Relaxed structures from a DFT study of the intrinsic stacking fault on (111) in a random fcc Ag0.75Pd0.25 alloy

They can include metastable forms and reference structures, such as a clean host or a free molecule. Learned potentials proposed many of the starting structures, and made any amorphous part.

The alloy (54 Ag and 18 Pd atoms), relaxed in r2SCAN:
72
Lattice="8.591 -4.96 0 0 9.92 0 -1.4318 0.8267 14.0358" pbc="T T T"
Ag 1.424 -0.809 1.201
Ag 4.291 -0.819 1.184
Ag 7.177 -0.822 1.16
Pd 0.015 1.659 1.19
Pd 2.846 1.651 1.187
Ag 5.685 1.657 1.163
Ag 1.452 4.088 1.163
Pd 4.296 4.126 1.199
Ag 7.128 4.161 1.198
Ag 0.016 6.611 1.189
Ag 2.871 6.608 1.227
Ag 5.72 6.601 1.224
Ag 7.152 -2.489 3.526
Ag 2.859 -0.036 3.533
Ag 5.723 -0.024 3.522
Ag 1.444 2.471 3.52
Ag 4.286 2.497 3.507
Ag 7.157 2.494 3.519
Ag 0.028 4.971 3.532
Ag 2.903 4.975 3.544
Pd 5.714 4.981 3.546
Pd 1.439 7.44 3.539
Ag -0.021 9.922 3.523
Pd 4.283 7.434 3.558
Ag 5.699 3.34 5.848
Pd 2.864 8.252 5.845
Ag 5.692 -1.674 5.865
Ag 1.432 0.827 5.879
Ag 4.266 0.839 5.862
Ag 7.151 0.819 5.866
Ag 0.034 3.299 5.903
Pd 2.863 3.323 5.868
Ag 1.479 5.774 5.874
Pd 4.308 5.806 5.852
Ag 7.145 5.794 5.89
Ag 0.029 8.25 5.851
Pd 5.735 -3.309 8.189
Ag 7.167 -0.87 8.212
Ag 1.437 -0.82 8.197
Ag 4.292 -0.832 8.193
Pd 0.005 1.649 8.227
Ag 2.824 1.7 8.201
Ag 5.719 1.669 8.207
Pd 1.421 4.125 8.228
Ag 4.273 4.167 8.174
Ag 7.179 4.161 8.216
Ag 0.01 6.579 8.206
Ag 2.883 6.602 8.18
Ag 7.19 -2.514 10.527
Pd 0.017 0.001 10.529
Ag 2.85 0.034 10.549
Pd 1.411 2.487 10.519
Ag 4.251 2.501 10.549
Pd 2.847 4.951 10.515
Ag 5.722 4.958 10.524
Ag 1.449 7.439 10.539
Ag 4.309 7.419 10.519
Ag 5.729 0.012 10.569
Ag 7.176 2.484 10.55
Ag 0.022 4.926 10.566
Ag 7.162 -4.125 12.882
Ag 2.891 -1.631 12.884
Ag 5.763 -1.642 12.891
Pd 4.315 0.823 12.878
Pd 7.178 0.829 12.876
Ag 1.428 0.863 12.861
Pd -0.013 3.292 12.883
Ag 2.81 3.309 12.871
Ag 5.723 3.271 12.882
Ag 1.425 5.775 12.886
Ag 4.265 5.766 12.871
Ag 0.009 8.275 12.872

The alloy (54 Ag and 18 Pd atoms), relaxed in r2SCAN:
72
Lattice="8.591 -4.96 0 0 9.92 0 0 -1.6533 14.0358" pbc="T T T"
Ag 0.022 3.291 1.147
Ag 7.142 -4.155 1.188
Ag 2.858 -1.613 1.18
Ag 5.714 -1.623 1.176
Pd 1.434 0.83 1.165
Pd 4.299 0.832 1.159
Ag 7.135 0.845 1.177
Ag 2.883 3.264 1.181
Pd 5.729 3.302 1.189
Ag 8.571 3.312 1.195
Ag 4.302 5.75 1.215
Ag 1.445 5.775 1.174
Ag 4.284 -2.535 3.543
Ag 7.14 -2.497 3.517
Ag 0.005 0.007 3.529
Ag 2.881 0.031 3.515
Ag 5.711 0.026 3.524
Ag 8.581 0.016 3.513
Ag 1.444 2.491 3.516
Ag 4.345 2.5 3.522
Pd 7.159 2.521 3.534
Pd 2.864 4.949 3.534
Pd 5.719 4.934 3.544
Ag 1.419 7.432 3.527
Ag 7.136 0.868 5.848
Ag 1.464 5.768 5.849
Ag 7.118 -4.155 5.861
Ag 8.584 -1.66 5.86
Ag 2.864 -1.645 5.877
Ag 5.697 -1.64 5.866
Ag 1.466 0.824 5.908
Pd 4.296 0.848 5.875
Ag 2.912 3.29 5.867
Pd 5.742 3.323 5.852
Ag 8.578 3.318 5.892
Pd 4.296 5.767 5.854
Ag 5.722 -3.313 8.191
Pd 1.439 -0.828 8.228
Ag 4.256 -0.779 8.203
Ag 7.153 -0.81 8.201
Ag 0.005 1.612 8.21
Pd 2.854 1.645 8.236
Ag 5.706 1.688 8.176
Ag 1.441 4.099 8.201
Ag 4.315 4.117 8.177
Pd 7.168 4.131 8.193
Ag 0.023 6.642 8.216
Ag 2.867 6.621 8.197
Ag 0.03 -0.036 10.526
Pd 2.845 0.007 10.527
Ag 5.69 0.018 10.545
Pd 4.28 2.47 10.524
Ag 7.158 2.477 10.526
Ag 5.736 4.934 10.518
Ag 2.88 4.956 10.53
Pd 1.453 7.44 10.534
Ag 7.153 -2.466 10.563
Ag 4.282 -2.448 10.553
Ag 1.446 2.448 10.562
Ag 0.013 4.965 10.552
Ag 7.18 -4.112 12.868
Pd 5.734 -1.658 12.882
Pd 8.587 -1.654 12.876
Ag 2.864 -1.618 12.867
Pd 1.424 0.826 12.869
Ag 4.281 0.81 12.866
Ag 7.146 0.801 12.888
Ag 2.845 3.284 12.869
Ag 5.71 3.279 12.871
Ag 1.428 5.788 12.864
Ag 4.311 5.793 12.88
Ag 0.02 8.278 12.877

The alloy (54 Ag and 18 Pd atoms), relaxed in r2SCAN:
72
Lattice="8.591 -4.96 0 0 9.92 0 1.4318 0.8267 14.0359" pbc="T T T"
Ag 8.625 -1.668 1.148
Ag 5.723 -1.648 1.18
Pd 1.438 0.835 1.156
Pd 4.305 0.819 1.161
Ag 7.137 0.817 1.152
Ag 2.889 3.263 1.158
Pd 5.719 3.297 1.17
Ag 8.553 3.334 1.193
Ag 1.434 5.797 1.174
Ag 4.296 5.784 1.208
Ag 7.142 5.77 1.202
Ag 2.852 8.301 1.185
Ag 8.571 -3.343 3.508
Ag 4.316 -0.845 3.521
Ag 7.156 -0.849 3.524
Ag 2.861 1.631 3.484
Ag 5.726 1.691 3.493
Ag 8.594 1.667 3.513
Ag 1.454 4.135 3.519
Pd 7.125 4.147 3.53
Ag 4.324 4.153 3.523
Pd 2.877 6.613 3.511
Pd 5.734 6.623 3.535
Ag 1.418 9.092 3.509
Ag 8.551 3.346 5.848
Ag 1.438 5.789 5.844
Pd 7.157 5.799 5.839
Ag 2.871 8.251 5.847
Pd 5.722 -1.671 5.86
Ag 8.566 -1.676 5.868
Ag 4.298 0.828 5.865
Ag 7.127 0.829 5.858
Ag 1.424 0.851 5.895
Ag 2.914 3.298 5.899
Pd 5.742 3.327 5.869
Ag 4.336 5.778 5.858
Pd 8.594 -3.307 8.198
Ag 4.293 -0.815 8.2
Ag 7.153 -0.834 8.194
Pd 2.872 1.654 8.23
Ag 5.688 1.698 8.2
Ag 8.588 1.664 8.198
Ag 1.442 4.094 8.207
Pd 4.29 4.123 8.235
Ag 7.138 4.168 8.182
Ag 2.875 6.579 8.201
Ag 5.745 6.596 8.182
Ag 1.45 9.126 8.219
Ag 7.168 -2.505 10.52
Pd 2.883 0.001 10.538
Ag 1.464 2.447 10.526
Pd 4.279 2.488 10.527
Ag 7.124 2.495 10.542
Pd 5.714 4.95 10.527
Ag 8.589 4.959 10.529
Ag 4.311 7.438 10.531
Ag 5.712 0.034 10.553
Ag 8.588 0.012 10.565
Ag 2.881 4.929 10.558
Ag 1.445 7.444 10.551
Ag 5.74 -1.641 12.878
Ag 8.612 -1.632 12.872
Ag 1.446 0.844 12.879
Pd 7.165 0.817 12.881
Ag 4.294 0.861 12.873
Pd 2.859 3.309 12.866
Ag 5.714 3.287 12.861
Ag 8.58 3.281 12.885
Pd 1.434 5.785 12.878
Ag 4.278 5.768 12.869
Ag 7.142 5.764 12.878
Ag 2.858 8.274 12.867

The alloy (54 Ag and 18 Pd atoms), relaxed in r2SCAN:
72
Lattice="8.591 -4.96 0 0 9.92 0 -1.4318 0.8267 14.0367" pbc="T T T"
Ag 7.138 0.82 1.146
Ag 0.036 3.298 1.137
Ag 5.723 -1.651 1.184
Ag 2.848 -1.622 1.183
Pd 1.442 0.838 1.159
Pd 4.302 0.812 1.167
Ag 2.891 3.261 1.159
Pd 5.717 3.297 1.176
Ag 1.432 5.802 1.172
Ag 4.294 5.782 1.214
Ag 7.141 5.777 1.205
Ag -0.038 8.296 1.19
Ag 4.294 -0.864 3.516
Ag 7.165 -0.852 3.513
Ag -0.01 1.642 3.492
Ag 2.87 1.642 3.495
Ag 5.719 1.666 3.478
Ag 1.458 4.151 3.505
Ag 4.329 4.151 3.526
Pd 7.133 4.15 3.513
Ag -0.004 6.627 3.517
Pd 2.877 6.621 3.51
Pd 5.717 6.607 3.541
Ag 1.408 9.096 3.501
Ag 5.72 0.008 5.843
Pd 4.288 2.489 5.838
Ag 7.125 2.52 5.833
Pd 5.718 4.97 5.844
Ag 1.48 7.444 5.838
Pd 4.314 7.416 5.837
Ag 7.127 -2.513 5.869
Ag 2.885 0.004 5.857
Ag 1.425 2.487 5.88
Ag 0.013 4.955 5.872
Ag 2.884 4.958 5.85
Ag -0.026 9.928 5.851
Pd 5.731 -3.309 8.178
Ag 4.305 -0.865 8.185
Ag 7.178 -0.864 8.206
Ag 1.411 -0.805 8.209
Pd 0.018 1.666 8.22
Ag 2.844 1.682 8.201
Ag 5.712 1.659 8.182
Pd 1.433 4.125 8.239
Ag 4.297 4.145 8.182
Ag 7.158 4.19 8.2
Ag 0.002 6.598 8.189
Ag 2.879 6.586 8.193
Ag 7.193 -2.512 10.522
Pd 0.015 0.007 10.537
Pd 1.42 2.485 10.535
Ag 4.261 2.492 10.549
Ag 7.17 2.49 10.537
Pd 2.855 4.944 10.539
Ag 5.726 4.964 10.531
Ag 1.446 7.435 10.533
Ag 4.309 7.414 10.523
Ag 2.85 0.027 10.555
Ag 5.725 0.017 10.558
Ag 0.019 4.932 10.556
Ag 7.174 -4.113 12.88
Ag 2.876 -1.643 12.88
Ag 5.749 -1.63 12.869
Pd 4.3 0.813 12.884
Pd 7.161 0.83 12.87
Ag 1.43 0.858 12.876
Pd -0.004 3.309 12.864
Ag 2.852 3.284 12.868
Ag 5.715 3.283 12.884
Ag 1.413 5.77 12.873
Ag 4.279 5.766 12.884
Ag -0.009 8.275 12.861

The alloy (54 Ag and 18 Pd atoms), relaxed in r2SCAN:
72
Lattice="8.591 -4.96 0 0 9.92 0 0 -1.6533 14.0365" pbc="T T T"
Ag 7.138 0.818 1.142
Ag 0.037 3.295 1.143
Ag 7.143 -4.14 1.209
Ag 5.719 -1.651 1.181
Ag 2.846 -1.624 1.183
Pd 1.443 0.84 1.163
Pd 4.306 0.813 1.167
Ag 2.894 3.264 1.163
Pd 5.722 3.297 1.179
Ag 8.555 3.338 1.187
Ag 1.433 5.797 1.166
Ag 4.292 5.783 1.215
Pd 5.713 -3.311 3.541
Ag 8.583 -3.317 3.502
Ag 4.29 -0.861 3.517
Ag 7.159 -0.851 3.507
Ag 1.409 -0.823 3.504
Ag 2.878 1.64 3.496
Ag 5.721 1.665 3.477
Ag 8.59 1.667 3.505
Ag 1.459 4.15 3.511
Ag 4.334 4.149 3.528
Pd 7.14 4.154 3.518
Pd 2.869 6.617 3.514
Pd 4.292 -2.488 5.822
Ag 5.697 0.014 5.849
Pd 4.294 2.491 5.836
Ag 7.127 2.511 5.821
Pd 5.737 4.974 5.831
Ag 1.465 7.429 5.838
Ag 8.569 -4.956 5.863
Ag 7.122 -2.505 5.85
Ag 2.868 -0.001 5.865
Ag 8.589 -0.007 5.856
Ag 1.464 2.471 5.867
Ag 2.907 4.954 5.851
Pd 7.165 -4.153 8.185
Ag 5.725 -1.665 8.175
Ag 2.861 -1.633 8.21
Pd 1.423 0.821 8.184
Ag 7.149 0.828 8.186
Ag 4.244 0.876 8.214
Ag 0.018 3.254 8.193
Pd 2.856 3.307 8.182
Ag 5.69 3.326 8.159
Ag 1.441 5.781 8.207
Ag 4.322 5.799 8.151
Ag 0.006 8.278 8.195
Ag 7.15 -2.476 10.542
Ag 0.045 0.006 10.517
Pd 2.85 0.002 10.545
Ag 5.684 0.006 10.538
Ag 1.473 2.449 10.528
Pd 4.313 2.488 10.54
Ag 7.165 2.48 10.538
Ag 0.002 4.949 10.546
Ag 2.884 4.937 10.509
Ag 5.745 4.953 10.518
Pd 1.436 7.432 10.545
Ag 4.266 -2.46 10.552
Ag 7.18 -4.107 12.872
Pd 5.731 -1.665 12.878
Ag 2.864 -1.62 12.882
Pd 1.433 0.836 12.872
Ag 4.292 0.809 12.872
Ag 7.15 0.8 12.883
Pd 0.004 3.299 12.872
Ag 2.847 3.288 12.866
Ag 5.717 3.292 12.893
Ag 1.425 5.79 12.859
Ag 4.302 5.795 12.875
Ag 0.02 8.297 12.88

The alloy (54 Ag and 18 Pd atoms), relaxed in r2SCAN:
72
Lattice="8.591 -4.96 0 0 9.92 0 1.4318 0.8267 14.0367" pbc="T T T"
Ag 8.631 -1.668 1.138
Ag 7.134 0.824 1.137
Ag 5.716 -1.65 1.175
Pd 1.44 0.841 1.173
Pd 4.303 0.811 1.18
Ag 2.891 3.261 1.162
Pd 5.724 3.298 1.187
Ag 8.553 3.342 1.184
Ag 1.43 5.793 1.167
Ag 4.289 5.78 1.213
Ag 7.148 5.78 1.209
Ag 2.842 8.291 1.182
Ag 8.586 -3.315 3.504
Ag 4.289 -0.866 3.518
Ag 7.159 -0.85 3.496
Ag 2.88 1.643 3.503
Ag 5.723 1.669 3.481
Ag 8.588 1.669 3.5
Ag 1.46 4.147 3.513
Ag 4.336 4.15 3.529
Pd 7.145 4.157 3.527
Pd 2.868 6.613 3.516
Pd 5.714 6.61 3.536
Ag 1.409 9.097 3.503
Ag 7.124 -2.5 5.841
Ag 5.7 0.013 5.842
Ag 8.585 -0.007 5.845
Pd 4.301 2.496 5.843
Ag 7.132 2.514 5.828
Pd 5.74 4.979 5.833
Ag 1.46 7.425 5.833
Pd 4.294 7.427 5.827
Ag 2.866 0 5.859
Ag 1.467 2.471 5.88
Ag 2.911 4.95 5.854
Ag 8.577 4.969 5.872
Ag 5.724 -1.66 8.17
Ag 8.604 -1.697 8.19
Pd 1.442 0.823 8.202
Ag 7.157 0.844 8.185
Ag 4.259 0.875 8.182
Pd 2.857 3.296 8.193
Ag 5.704 3.342 8.155
Ag 8.61 3.335 8.201
Ag 1.44 5.755 8.188
Ag 4.312 5.775 8.165
Pd 7.164 5.785 8.168
Ag 2.863 8.273 8.18
Ag 8.611 -3.346 10.504
Ag 4.266 -0.792 10.524
Ag 7.164 -0.817 10.536
Pd 2.855 1.671 10.51
Ag 5.71 1.667 10.533
Ag 1.485 4.113 10.541
Pd 4.283 4.106 10.502
Ag 7.145 4.137 10.507
Ag 2.861 6.613 10.53
Ag 5.728 6.589 10.508
Pd 1.441 9.109 10.517
Ag 8.608 1.654 10.558
Pd 2.879 3.301 12.849
Ag 5.719 -1.651 12.869
Ag 8.608 -1.628 12.868
Pd 7.148 0.82 12.877
Ag 1.463 0.857 12.857
Ag 4.292 0.86 12.893
Ag 5.736 3.295 12.881
Ag 8.589 3.302 12.864
Ag 4.265 5.745 12.851
Pd 1.418 5.771 12.877
Ag 7.162 5.781 12.9
Ag 2.833 8.255 12.857

The alloy (54 Ag and 18 Pd atoms), relaxed in r2SCAN:
72
Lattice="8.5911 -4.96 0 0 9.9201 0 -1.4318 0.8267 14.0363" pbc="T T T"
Ag 5.756 -3.302 1.175
Ag 7.139 -0.859 1.186
Ag 1.464 -0.781 1.207
Pd 4.27 -0.823 1.194
Pd 0.018 1.662 1.177
Pd 2.864 1.656 1.195
Ag 5.686 1.655 1.194
Ag 1.429 4.085 1.182
Ag 4.298 4.097 1.191
Ag 7.185 4.141 1.197
Ag -0.016 6.608 1.199
Ag 2.871 6.613 1.181
Ag 4.294 -2.451 3.506
Ag 0.013 0.002 3.538
Pd 2.876 0.016 3.521
Ag 5.697 0.026 3.513
Ag 1.473 2.457 3.534
Pd 4.29 2.479 3.539
Pd 7.141 2.469 3.521
Ag 2.884 4.933 3.542
Ag 5.751 4.944 3.539
Ag -0.004 4.951 3.54
Ag 1.419 7.445 3.533
Ag 7.195 -2.495 3.552
Ag 2.851 -1.634 5.849
Ag 7.16 0.817 5.847
Ag 5.719 3.313 5.842
Pd 7.175 -4.11 5.894
Ag 5.755 -1.659 5.864
Ag 1.415 0.866 5.884
Ag 4.257 0.857 5.853
Pd 0.021 3.299 5.874
Pd 2.865 3.313 5.873
Ag 1.442 5.741 5.888
Ag 4.317 5.791 5.866
Ag -0.03 8.276 5.857
Ag 5.735 -3.309 8.226
Ag 1.41 -0.775 8.211
Ag 4.286 -0.819 8.209
Ag 7.209 -0.85 8.186
Ag 5.712 1.643 8.203
Pd 0.004 1.67 8.199
Pd 2.852 1.669 8.197
Pd 1.441 4.1 8.18
Ag 4.267 4.111 8.19
Ag 7.156 4.172 8.213
Ag 0.011 6.602 8.206
Ag 2.859 6.612 8.218
Pd 4.303 -2.484 10.539
Pd -0.018 0.01 10.531
Ag 2.849 0.008 10.53
Ag 1.411 2.471 10.513
Ag 4.278 2.485 10.544
Ag 7.156 2.509 10.537
Ag 0.011 4.937 10.535
Ag 2.875 4.954 10.532
Pd 5.716 4.956 10.531
Ag 7.148 -2.511 10.554
Ag 5.72 -0.038 10.557
Ag 1.444 7.463 10.552
Ag 4.3 5.791 12.847
Ag 7.158 -4.112 12.873
Pd 5.754 -1.665 12.884
Ag 2.905 -1.637 12.879
Ag 4.288 0.826 12.904
Ag 7.165 0.797 12.879
Ag 1.431 0.864 12.886
Pd 0.004 3.289 12.892
Pd 2.83 3.301 12.879
Ag 5.693 3.316 12.871
Ag 1.433 5.756 12.881
Ag 0 8.292 12.875

The alloy (54 Ag and 18 Pd atoms), relaxed in r2SCAN:
72
Lattice="8.5911 -4.96 0 0 9.9201 0 0 -1.6534 14.0372" pbc="T T T"
Ag 2.859 3.24 1.146
Ag 7.167 -4.115 1.159
Ag 8.589 -1.68 1.155
Ag 2.898 -1.62 1.193
Pd 5.727 -1.648 1.186
Pd 1.442 0.81 1.18
Pd 4.31 0.816 1.181
Ag 7.136 0.795 1.223
Ag 5.701 3.286 1.151
Ag 1.417 5.781 1.197
Ag 4.298 5.814 1.193
Ag 0.007 8.287 1.181
Pd 4.296 -2.473 3.527
Ag 7.114 -2.435 3.503
Ag 2.893 0.013 3.537
Pd 5.708 -0.012 3.524
Pd 8.583 -0.016 3.525
Ag 4.323 2.437 3.522
Ag 1.418 2.469 3.514
Ag 7.192 2.463 3.538
Ag 2.855 4.941 3.522
Ag 5.729 4.967 3.515
Ag 1.449 7.433 3.547
Ag 0.03 0.002 3.551
Ag 7.152 0.828 5.839
Ag 0.002 3.291 5.844
Ag 7.181 -4.136 5.865
Ag 2.845 -1.608 5.887
Ag 5.688 -1.623 5.856
Pd 1.446 0.82 5.881
Pd 4.301 0.832 5.877
Ag 2.875 3.253 5.88
Ag 5.746 3.304 5.867
Ag 1.405 5.794 5.858
Ag 4.277 5.805 5.852
Pd 0.013 8.292 5.898
Ag 5.716 -3.299 8.212
Pd 1.434 -0.805 8.2
Pd 4.284 -0.81 8.198
Ag 7.146 -0.836 8.201
Ag 0.047 1.632 8.19
Pd 2.874 1.621 8.184
Ag 5.702 1.63 8.19
Ag 1.445 4.124 8.198
Ag 4.292 4.132 8.213
Ag 7.163 4.133 8.228
Ag -0.001 6.653 8.21
Ag 2.842 6.668 8.213
Ag 4.282 -2.469 10.539
Ag 2.844 -0.006 10.514
Ag 5.716 0.003 10.546
Ag 1.445 2.466 10.53
Ag 4.309 2.477 10.527
Pd 7.151 2.474 10.53
Ag 0.004 4.992 10.533
Ag 2.881 4.984 10.55
Pd 5.732 4.958 10.544
Pd 1.419 7.451 10.535
Ag 8.575 -4.989 10.554
Ag 7.151 -2.509 10.558
Ag 5.737 3.309 12.838
Pd 7.152 -4.127 12.869
Ag 2.854 -1.602 12.887
Ag 5.718 -1.65 12.917
Pd 1.415 0.825 12.864
Pd 4.285 0.819 12.861
Ag 7.148 0.831 12.867
Ag 0.001 3.282 12.876
Ag 2.869 3.268 12.884
Ag 1.451 5.803 12.873
Ag 4.337 5.792 12.882
Ag 0.009 8.293 12.864

The alloy (54 Ag and 18 Pd atoms), relaxed in r2SCAN:
72
Lattice="8.5911 -4.96 0 0 9.9201 0 1.4318 0.8267 14.0346" pbc="T T T"
Ag 8.58 -1.687 1.144
Ag 2.85 3.241 1.145
Pd 5.734 -1.653 1.174
Pd 1.435 0.818 1.17
Pd 4.307 0.813 1.195
Ag 7.143 0.83 1.207
Ag 5.694 3.272 1.166
Ag 8.605 3.319 1.188
Ag 1.426 5.792 1.188
Ag 4.298 5.781 1.175
Ag 7.157 5.792 1.157
Ag 2.91 8.31 1.19
Ag 8.614 -3.335 3.511
Pd 4.329 -0.809 3.499
Ag 7.155 -0.805 3.506
Ag 2.881 1.62 3.514
Pd 5.717 1.648 3.514
Pd 8.588 1.645 3.512
Ag 1.446 4.127 3.516
Ag 4.294 4.094 3.545
Ag 7.129 4.083 3.521
Ag 2.865 6.637 3.522
Ag 5.722 6.64 3.5
Ag 1.442 9.103 3.522
Ag 5.707 -1.645 5.85
Ag 7.133 0.871 5.85
Ag 1.424 5.779 5.843
Ag 2.874 8.302 5.849
Ag 8.604 -1.666 5.861
Pd 1.45 0.857 5.892
Ag 4.287 0.873 5.861
Pd 2.865 3.3 5.881
Pd 5.719 3.302 5.874
Ag 8.602 3.32 5.853
Ag 4.302 5.732 5.878
Ag 7.173 5.772 5.854
Ag 8.596 -3.31 8.223
Ag 4.279 -0.765 8.213
Ag 7.145 -0.818 8.209
Ag 8.578 1.645 8.209
Pd 2.871 1.676 8.201
Pd 5.715 1.672 8.201
Ag 1.475 4.112 8.19
Pd 4.303 4.101 8.185
Ag 7.131 4.111 8.192
Ag 2.875 6.607 8.194
Ag 5.725 6.609 8.214
Ag 1.437 9.137 8.212
Pd 7.165 -2.484 10.543
Pd 2.852 0.013 10.537
Ag 5.714 0.013 10.542
Ag 1.415 2.45 10.549
Ag 4.277 2.475 10.517
Ag 7.147 2.483 10.548
Ag 2.874 4.946 10.526
Ag 5.739 4.955 10.528
Pd 8.585 4.955 10.528
Ag 1.436 7.473 10.533
Ag 4.312 7.464 10.545
Ag 8.58 -0.031 10.56
Ag 7.169 5.782 12.835
Ag 5.766 -1.652 12.879
Pd 8.58 -1.651 12.869
Ag 7.148 0.833 12.924
Ag 1.44 0.851 12.866
Ag 4.287 0.88 12.892
Pd 2.843 3.307 12.859
Pd 5.716 3.298 12.871
Ag 8.58 3.318 12.864
Ag 4.295 5.746 12.878
Ag 1.429 5.764 12.874
Ag 2.884 8.287 12.872

The alloy (54 Ag and 18 Pd atoms), relaxed in r2SCAN:
72
Lattice="8.5911 -4.96 0 0 9.9201 0 -1.4318 0.8267 14.0366" pbc="T T T"
Ag 2.849 3.244 1.141
Ag -0.014 3.27 1.145
Ag 7.159 -4.125 1.157
Pd 5.731 -1.654 1.172
Ag 2.907 -1.614 1.185
Pd 1.436 0.817 1.181
Pd 4.306 0.814 1.199
Ag 7.143 0.826 1.205
Ag 5.7 3.274 1.165
Ag 1.424 5.787 1.193
Ag 4.297 5.785 1.172
Ag 0.018 8.274 1.18
Ag 5.727 -3.28 3.496
Ag 1.442 -0.833 3.518
Pd 4.314 -0.819 3.49
Ag 7.143 -0.812 3.499
Ag 0.031 1.636 3.525
Ag 2.898 1.629 3.507
Pd 5.721 1.652 3.507
Ag 1.427 4.114 3.516
Ag 4.303 4.104 3.52
Ag 7.169 4.111 3.51
Pd -0.017 6.602 3.512
Ag 2.852 6.619 3.523
Ag 4.3 -2.459 5.838
Ag 5.711 0.016 5.816
Pd 4.286 2.473 5.847
Ag 7.139 2.483 5.829
Ag 0.023 4.943 5.849
Ag 1.404 7.464 5.849
Ag 7.205 -2.507 5.868
Pd -0.002 0.015 5.854
Ag 2.856 0.04 5.859
Pd 1.445 2.462 5.874
Ag 2.856 4.923 5.872
Ag 5.729 4.954 5.852
Ag 5.73 -3.302 8.228
Ag 1.41 -0.768 8.197
Ag 4.274 -0.819 8.21
Ag 7.177 -0.842 8.193
Pd 0.033 1.675 8.194
Pd 2.85 1.694 8.19
Ag 5.696 1.653 8.183
Pd 1.429 4.107 8.194
Ag 4.293 4.112 8.196
Ag 7.185 4.18 8.206
Ag 0.002 6.598 8.192
Ag 2.861 6.604 8.202
Pd 4.3 -2.481 10.546
Pd -0.011 0.016 10.544
Ag 2.843 0.016 10.534
Ag 1.413 2.478 10.53
Ag 4.281 2.483 10.548
Ag 7.158 2.512 10.527
Ag 0.008 4.948 10.529
Ag 2.88 4.958 10.53
Pd 5.729 4.959 10.533
Ag 1.448 7.465 10.534
Ag 7.147 -2.508 10.552
Ag 5.71 -0.025 10.559
Ag 4.308 5.785 12.837
Ag 7.17 -4.107 12.871
Ag 2.901 -1.65 12.872
Pd 5.717 -1.649 12.871
Ag 4.283 0.834 12.924
Ag 7.156 0.804 12.873
Ag 1.426 0.882 12.899
Pd -0.022 3.309 12.867
Pd 2.856 3.303 12.871
Ag 5.717 3.316 12.864
Ag 1.431 5.749 12.877
Ag 0.022 8.284 12.865

The alloy (54 Ag and 18 Pd atoms), relaxed in r2SCAN:
72
Lattice="8.5911 -4.96 0 0 9.9201 0 0 -1.6534 14.0368" pbc="T T T"
Ag 8.575 -1.686 1.147
Ag 2.849 3.244 1.146
Ag 7.16 -4.124 1.154
Pd 5.728 -1.651 1.168
Ag 2.908 -1.613 1.185
Pd 1.436 0.82 1.185
Pd 4.309 0.817 1.207
Ag 7.144 0.831 1.203
Ag 5.704 3.275 1.169
Ag 1.424 5.787 1.185
Ag 4.296 5.783 1.166
Ag 0.02 8.277 1.178
Ag 5.722 -3.281 3.486
Ag 1.446 -0.832 3.52
Pd 4.312 -0.821 3.497
Ag 7.134 -0.807 3.495
Ag 0.029 1.639 3.525
Ag 2.902 1.63 3.515
Pd 8.577 1.645 3.508
Pd 5.723 1.655 3.517
Ag 1.424 4.119 3.515
Ag 4.305 4.104 3.523
Ag 7.174 4.115 3.511
Ag 2.85 6.615 3.518
Ag 4.285 -2.466 5.835
Ag 7.187 -2.489 5.843
Ag 5.691 0.033 5.828
Ag 7.145 2.488 5.824
Ag 0 4.952 5.833
Ag 5.742 4.957 5.845
Ag 1.404 7.448 5.842
Pd 0.012 0.015 5.856
Ag 2.848 0.033 5.861
Pd 1.446 2.464 5.85
Pd 4.29 2.483 5.855
Ag 2.866 4.913 5.872
Ag 7.173 -4.143 8.196
Ag 2.851 -1.614 8.203
Ag 5.722 -1.626 8.185
Pd 1.424 0.836 8.167
Pd 4.27 0.834 8.177
Ag 7.137 0.841 8.192
Ag 0.044 3.293 8.17
Pd 2.861 3.269 8.161
Ag 5.694 3.288 8.194
Ag 1.449 5.792 8.204
Ag 4.306 5.768 8.203
Ag 0.003 8.284 8.199
Ag 4.271 -2.487 10.547
Ag 2.845 0.018 10.543
Ag 5.704 0.029 10.541
Ag 8.587 0.024 10.528
Ag 1.438 2.466 10.505
Ag 4.315 2.481 10.512
Pd 7.181 2.495 10.523
Ag 2.883 4.94 10.521
Pd 5.746 4.956 10.542
Pd 1.431 7.44 10.546
Ag 8.586 -4.966 10.552
Ag 7.13 -2.496 10.552
Ag 5.742 3.301 12.835
Pd 7.143 -4.127 12.875
Ag 8.588 -1.679 12.869
Ag 2.86 -1.595 12.905
Ag 5.715 -1.64 12.921
Pd 1.409 0.832 12.875
Pd 4.294 0.825 12.883
Ag 7.156 0.841 12.86
Ag 2.863 3.261 12.871
Ag 1.459 5.802 12.863
Ag 4.33 5.784 12.871
Ag 0.014 8.298 12.869
